Relaxed surfaces of Hf3TaO (Pm-3m)

Miller indices refer to the conventional cell with roughly a = 4.4 Å. A slab's termination, or an adsorbate's site, needn't be the most stable one. Unless it was free, the lattice is the bulk crystal's, which may come from another functional.

A (100) slab (12 Hf, 4 O and 4 Ta atoms), relaxed in r2SCAN with the first 10 atoms held:
20
Lattice="4.4364 0 0 0 4.4364 0 0 0 30.5276" pbc="T T F"
Ta 0 0 11.936
Hf 2.218 2.218 11.936
Hf 2.218 0 14.155
Hf 0 2.218 14.155
O 2.218 2.218 14.155
Ta 0 0 16.373
Hf 2.218 2.218 16.373
Hf 2.218 0 18.591
Hf 0 2.218 18.591
O 2.218 2.218 18.591
Hf 2.218 2.218 7.505
Ta 0 0 7.729
Hf 2.218 0 9.675
Hf 0 2.218 9.675
O 2.218 2.218 9.761
Hf 2.218 2.218 20.787
Ta 0 0 20.879
Hf 2.218 0 22.891
Hf 0 2.218 22.891
O 2.218 2.218 23.206

A (111) slab (18 Hf, 6 O and 6 Ta atoms), relaxed in r2SCAN with the first 10 atoms held:
30
Lattice="6.2741 0 0 3.137 5.4335 0 0 0 29.0876" pbc="T T F"
O 3.137 1.811 12.623
Hf 1.569 0.906 13.903
Hf 4.706 0.906 13.903
Hf 3.137 3.622 13.903
Ta 6.274 3.622 13.903
O 0 0 15.184
Ta 3.137 1.811 16.465
Hf 6.274 1.811 16.465
Hf 4.706 4.528 16.465
Hf 7.843 4.528 16.465
O 0 0 7.691
Hf 6.274 1.796 8.707
Hf 4.692 4.535 8.707
Hf 7.856 4.535 8.707
Ta 3.137 1.811 9.07
O 6.274 3.622 10.019
Ta 0 0 11.289
Hf 4.712 2.72 11.321
Hf 7.837 2.72 11.321
Hf 6.274 5.426 11.321
O 6.274 3.622 17.718
Hf 4.711 2.72 19.036
Hf 7.838 2.72 19.036
Hf 6.274 5.428 19.036
Ta 0 0 19.082
O 3.137 1.811 20.318
Ta 6.274 3.622 21.385
Hf 1.531 0.884 21.545
Hf 4.743 0.884 21.545
Hf 3.137 3.666 21.545

A (310) slab (24 Hf, 8 O and 8 Ta atoms), relaxed in r2SCAN with the first 15 atoms held:
40
Lattice="4.4364 0 0 0 14.0293 0 0 0 26.9249" pbc="T T F"
Hf 2.218 6.313 11.709
Hf 2.218 13.328 11.709
Hf 0 4.209 12.41
O 2.218 4.209 12.41
Ta 0 11.223 12.41
Hf 2.218 2.104 13.112
Hf 2.218 9.119 13.112
Hf 0 0 13.813
O 2.218 0 13.813
Ta 0 7.015 13.813
Hf 2.218 4.91 14.515
Hf 2.218 11.925 14.515
Ta 0 2.806 15.216
Hf 0 9.82 15.216
O 2.218 9.82 15.216
Hf 2.218 11.288 7.654
Ta 0 9.753 8.566
Hf 2.218 7.726 8.944
Hf 2.218 0.752 9.058
O 2.218 12.643 9.453
Hf 0 12.569 9.643
Ta 0 5.725 9.813
Hf 2.218 3.577 10.298
Hf 2.218 10.523 10.443
Ta 0 1.458 10.885
Hf 0 8.384 11.045
O 2.218 8.42 11.071
Hf 2.218 0.717 15.857
Hf 2.218 7.663 16.01
Hf 0 5.592 16.538
Ta 0 12.658 16.625
O 2.218 5.569 16.726
Hf 2.218 3.444 17.149
Hf 2.218 10.399 17.364
Hf 0 1.372 17.816
Ta 0 8.606 17.838
O 2.218 1.469 18.14
Hf 2.218 13.277 18.454
Hf 0 11.15 19.199
O 2.218 11.438 19.415

A (211) slab (18 Hf, 6 O and 6 Ta atoms), relaxed in r2SCAN with the first 13 atoms held:
30
Lattice="6.2741 0 0 0 7.6842 0 0 0 25.867" pbc="T T F"
Ta 0 2.561 11.122
Hf 3.137 2.561 11.122
O 0 6.403 11.122
Hf 1.569 5.123 12.028
Hf 4.706 5.123 12.028
Hf 0 0 12.934
Ta 3.137 0 12.934
O 3.137 3.842 12.934
Hf 1.569 2.561 13.839
Hf 4.706 2.561 13.839
O 0 1.281 14.745
Ta 0 5.123 14.745
Hf 3.137 5.123 14.745
Hf 3.137 7.59 7.664
Ta 0 0.078 7.799
Hf 1.509 2.498 8.42
Hf 4.766 2.498 8.42
O 3.137 1.304 9.329
Hf 0 5.141 9.254
Ta 3.137 5.192 9.394
Hf 1.565 7.681 10.253
Hf 4.709 7.681 10.253
Hf 1.586 7.616 15.647
Hf 4.688 7.616 15.647
Ta 3.137 2.641 16.302
Hf 0 2.434 16.674
O 3.137 6.389 16.67
Hf 1.563 4.907 17.255
Hf 4.711 4.907 17.255
O 0 3.93 18.162
